Relaxed structures: F-43m SiGe(110) on P21/c Ca3WO6(010)

2 cells of SiGe(110) on 1 of Ca3WO6(010), with [001] along [100]; the film is strained by +1.9% and −0.3% in the plane and −0.2% along its normal. The learned potential PET-MAD placed the film on the substrate, for up to three pairs of terminations. DFT then relaxed up to 6 Å on each side of the interface, with the rest of the substrate held and the rest of the film rigid, and the same atoms of each slab alone.

The interface (Ca21Ge24H4O42Si24W7), relaxed in r2SCAN+rVV10:
122
Lattice="5.5181 0 0 -0.049 7.967 0 0 0 57.6" pbc="T T F"
O 0.606 3.938 7.015
O 1.23 0.203 7.103
O 3.312 1.771 7.552
Ca 2.671 3.963 7.692
Ca 0.148 5.954 7.738
Ca -0.004 2.08 8.004
W 2.682 0.155 8.201
O 2.414 6.21 8.18
O 4.418 7.691 8.728
O 4.513 4.571 9.292
O 1.937 0.573 9.782
O 1.608 3.686 9.809
O 4.903 2.21 10.432
Ca 2.814 5.79 10.528
Ca 5.451 0.039 10.822
W -0.005 3.988 10.78
O 0.58 5.817 11.097
Ca 2.705 2.197 11.248
O 3.951 4.345 11.888
O 3.631 7.401 12.127
O 0.896 3.417 12.429
O 1.186 0.404 12.715
O 3.387 1.795 13.419
Ca 5.389 6.024 13.383
W 2.759 0 13.73
Ca 2.735 3.983 13.73
O 2.082 6.172 14.042
Ca 0.08 1.944 14.078
O 4.283 7.563 14.746
O 4.573 4.55 15.032
O 1.838 0.566 15.334
O 1.548 3.579 15.62
O 4.866 2.189 16.325
Ca 2.815 5.927 16.288
Ca 0 0 16.636
W -0.025 3.983 16.636
O 0.604 5.778 16.947
Ca 2.654 2.04 16.984
O 3.921 4.388 17.652
O 3.631 7.401 17.938
O 0.896 3.417 18.24
O 1.186 0.404 18.526
O 3.387 1.795 19.231
Ca 5.389 6.024 19.194
W 2.759 0 19.542
Ca 2.735 3.983 19.542
Ca 0.08 1.944 19.89
O 2.082 6.172 19.853
O 4.283 7.563 20.558
O 4.573 4.55 20.844
O 1.849 0.607 21.136
O 1.562 3.658 21.411
Ca 2.794 5.84 22.123
O 4.95 2.167 22.17
Ca 0.01 7.936 22.398
W -0.023 4.006 22.461
Ca 2.722 2.189 22.719
O 0.568 5.791 22.781
O 3.927 4.315 23.483
O 3.61 7.555 23.568
O 0.941 3.459 24.028
O 0.981 0.162 24.523
O 3.121 1.738 24.899
Ca 5.365 5.798 25.108
W 2.654 7.823 25.129
Ca 5.274 1.943 25.308
O 2.294 6.039 25.264
Ca 2.494 3.803 25.783
O 4.609 3.882 26.382
O 4.153 7.656 26.407
Ge 1.098 1.599 27.813
Si 5.232 3.713 27.94
Ge 1.015 5.697 27.926
Si 5.044 7.656 27.91
Ge 3.657 3.655 29.775
Si 2.3 1.663 29.858
Si 2.314 5.684 29.877
Ge 3.646 7.672 29.854
Ge 0.917 1.694 31.804
Si 5.048 3.673 31.762
Ge 0.906 5.662 31.805
Si 5.06 7.658 31.793
Si 2.323 1.681 33.744
Ge 3.674 3.676 33.745
Si 2.299 5.664 33.744
Ge 3.65 7.659 33.745
Ge 0.928 1.684 35.696
Si 5.07 3.672 35.696
Ge 0.903 5.667 35.696
Si 5.045 7.656 35.696
Si 2.323 1.681 37.647
Ge 3.674 3.676 37.648
Si 2.299 5.664 37.647
Ge 3.65 7.659 37.648
Ge 0.928 1.684 39.599
Si 5.07 3.672 39.599
Ge 0.903 5.667 39.599
Si 5.045 7.656 39.599
Si 2.323 1.681 41.55
Ge 3.674 3.676 41.551
Si 2.299 5.664 41.55
Ge 3.65 7.659 41.551
Ge 0.928 1.684 43.502
Si 5.07 3.672 43.502
Ge 0.903 5.667 43.502
Si 5.045 7.656 43.502
Si 2.322 1.684 45.453
Ge 3.677 3.679 45.451
Si 2.298 5.667 45.453
Ge 3.652 7.662 45.451
Ge 0.928 1.69 47.401
Si 5.075 3.678 47.402
Ge 0.904 5.674 47.401
Si 5.05 7.662 47.402
Si 2.338 1.69 49.328
Ge 3.653 3.688 49.314
Si 2.314 5.673 49.328
Ge 3.629 7.671 49.314
H 1.469 1.683 50.543
H 1.444 5.666 50.543
H 4.538 3.7 50.573
H 4.514 7.683 50.573

The strained slab of F-43m SiGe(110) alone (Ge24H4Si24), relaxed in r2SCAN+rVV10:
52
Lattice="5.5181 0 0 -0.049 7.967 0 0 0 36" pbc="T T F"
Ge 1.208 1.747 6.53
Ge 1.184 5.731 6.529
Si 0.03 3.736 7.27
Si 0.006 7.72 7.27
Si 2.363 1.724 8.694
Ge 3.712 3.723 8.745
Si 2.338 5.708 8.694
Ge 3.687 7.706 8.745
Ge 1.017 1.73 10.688
Si 5.15 3.717 10.709
Ge 0.993 5.714 10.688
Si 5.125 7.701 10.709
Si 2.395 1.725 12.66
Ge 3.746 3.72 12.66
Si 2.37 5.708 12.66
Ge 3.722 7.704 12.66
Ge 0.999 1.728 14.612
Si 5.141 3.717 14.612
Ge 0.975 5.712 14.612
Si 5.117 7.7 14.612
Si 2.395 1.725 16.563
Ge 3.746 3.72 16.564
Si 2.37 5.708 16.563
Ge 3.722 7.704 16.564
Ge 0.999 1.728 18.515
Si 5.141 3.717 18.515
Ge 0.975 5.712 18.515
Si 5.117 7.7 18.515
Si 2.395 1.725 20.466
Ge 3.746 3.72 20.466
Si 2.37 5.708 20.466
Ge 3.722 7.704 20.466
Ge 0.999 1.728 22.418
Si 5.141 3.717 22.418
Ge 0.975 5.712 22.418
Si 5.117 7.7 22.418
Si 2.394 1.728 24.369
Ge 3.748 3.723 24.367
Si 2.369 5.711 24.369
Ge 3.724 7.707 24.367
Ge 1 1.734 26.317
Si 5.146 3.723 26.318
Ge 0.975 5.718 26.317
Si 5.122 7.706 26.318
Si 2.41 1.734 28.244
Ge 3.725 3.732 28.23
Si 2.385 5.718 28.244
Ge 3.701 7.715 28.23
H 1.54 1.727 29.459
H 4.61 3.744 29.488
H 1.516 5.711 29.459
H 4.586 7.728 29.488

The interface (Ca21Ge24H4O42Si24W7), relaxed in r2SCAN+rVV10:
122
Lattice="5.5181 0 0 -0.049 7.967 0 0 0 57.6" pbc="T T F"
O 3.749 7.2 6.717
O 1.146 0.306 7.237
O 3.401 1.782 7.86
Ca -0.034 6.349 7.999
W 2.743 7.961 7.975
Ca 2.848 3.916 8.306
O 2.144 6.034 8.41
Ca 0.05 1.694 8.697
O 4.71 4.478 9.322
O 4.231 7.63 9.293
O 1.778 0.382 9.806
O 1.512 3.42 9.986
Ca 2.775 6.134 10.63
O 4.821 2.172 10.826
W 5.488 3.963 11.06
Ca 5.458 7.935 11.127
O 0.619 5.74 11.343
Ca 2.615 1.905 11.364
O 3.917 4.434 11.995
O 3.631 7.401 12.36
O 0.896 3.417 12.662
O 1.186 0.404 12.948
Ca 5.389 6.024 13.616
O 3.387 1.795 13.652
W 2.759 0 13.964
Ca 2.735 3.983 13.964
Ca 0.08 1.944 14.311
O 2.082 6.172 14.275
O 4.283 7.563 14.979
O 4.573 4.55 15.265
O 1.838 0.566 15.567
O 1.548 3.579 15.853
Ca 2.815 5.927 16.521
O 4.866 2.189 16.558
Ca 0 0 16.869
W -0.025 3.983 16.869
Ca 2.654 2.04 17.217
O 0.604 5.778 17.18
O 3.921 4.388 17.885
O 3.631 7.401 18.171
O 0.896 3.417 18.473
O 1.186 0.404 18.759
Ca 5.389 6.024 19.427
O 3.387 1.795 19.464
W 2.759 0 19.775
Ca 2.735 3.983 19.775
Ca 0.08 1.944 20.123
O 2.082 6.172 20.086
O 4.283 7.563 20.791
O 4.573 4.55 21.077
O 1.852 0.61 21.354
O 1.572 3.61 21.668
O 4.907 2.204 22.396
Ca 2.849 5.908 22.391
Ca -0.005 7.956 22.573
W -0.001 4.003 22.688
O 0.624 5.798 22.931
Ca 2.674 2.076 22.994
O 4.015 4.415 23.816
O 3.765 7.482 23.933
O 0.981 3.459 24.278
O 1.219 0.307 24.424
O 3.329 1.796 25.137
Ca -0.028 6.085 25.152
W 2.731 7.933 25.483
Ca 5.502 1.8 25.562
O 2.211 6.167 25.598
Ca 2.697 3.936 25.821
O 4.276 7.573 26.587
O 1.701 0.755 26.968
Ge 4.733 2.978 28.135
Si 0.712 4.852 28.055
Si 0.81 1.022 28.381
Ge 4.976 6.98 28.363
Ge 2.036 4.975 30.093
Si 3.509 3.023 30.17
Si 3.385 6.964 30.162
Ge 2.181 1.047 30.286
Si 0.692 1.013 32.147
Ge 4.862 3.024 32.135
Si 0.72 4.993 32.108
Ge 4.835 6.961 32.104
Ge 2.114 1.008 34.078
Si 3.465 3.003 34.078
Ge 2.089 4.992 34.078
Si 3.441 6.987 34.078
Si 0.718 1.012 36.029
Ge 4.861 3 36.03
Si 0.694 4.995 36.029
Ge 4.836 6.984 36.03
Ge 2.114 1.008 37.981
Si 3.465 3.003 37.98
Ge 2.089 4.992 37.981
Si 3.441 6.987 37.98
Si 0.718 1.012 39.932
Ge 4.861 3 39.932
Si 0.694 4.995 39.932
Ge 4.836 6.984 39.932
Ge 2.114 1.008 41.884
Si 3.465 3.003 41.883
Ge 2.089 4.992 41.884
Si 3.441 6.987 41.883
Si 0.718 1.012 43.835
Ge 4.861 3 43.835
Si 0.694 4.995 43.835
Ge 4.836 6.984 43.835
Ge 2.111 1.005 45.785
Si 3.466 3 45.786
Ge 2.087 4.989 45.785
Si 3.441 6.984 45.786
Si 0.713 1.006 47.735
Ge 4.86 2.994 47.735
Si 0.689 4.989 47.735
Ge 4.835 6.977 47.735
Ge 2.135 0.996 49.648
Ge 2.11 4.98 49.648
Si 3.45 2.994 49.662
Si 3.425 6.978 49.662
H 1.25 0.984 50.906
H 4.319 3.001 50.876
H 1.225 4.968 50.906
H 4.295 6.985 50.876
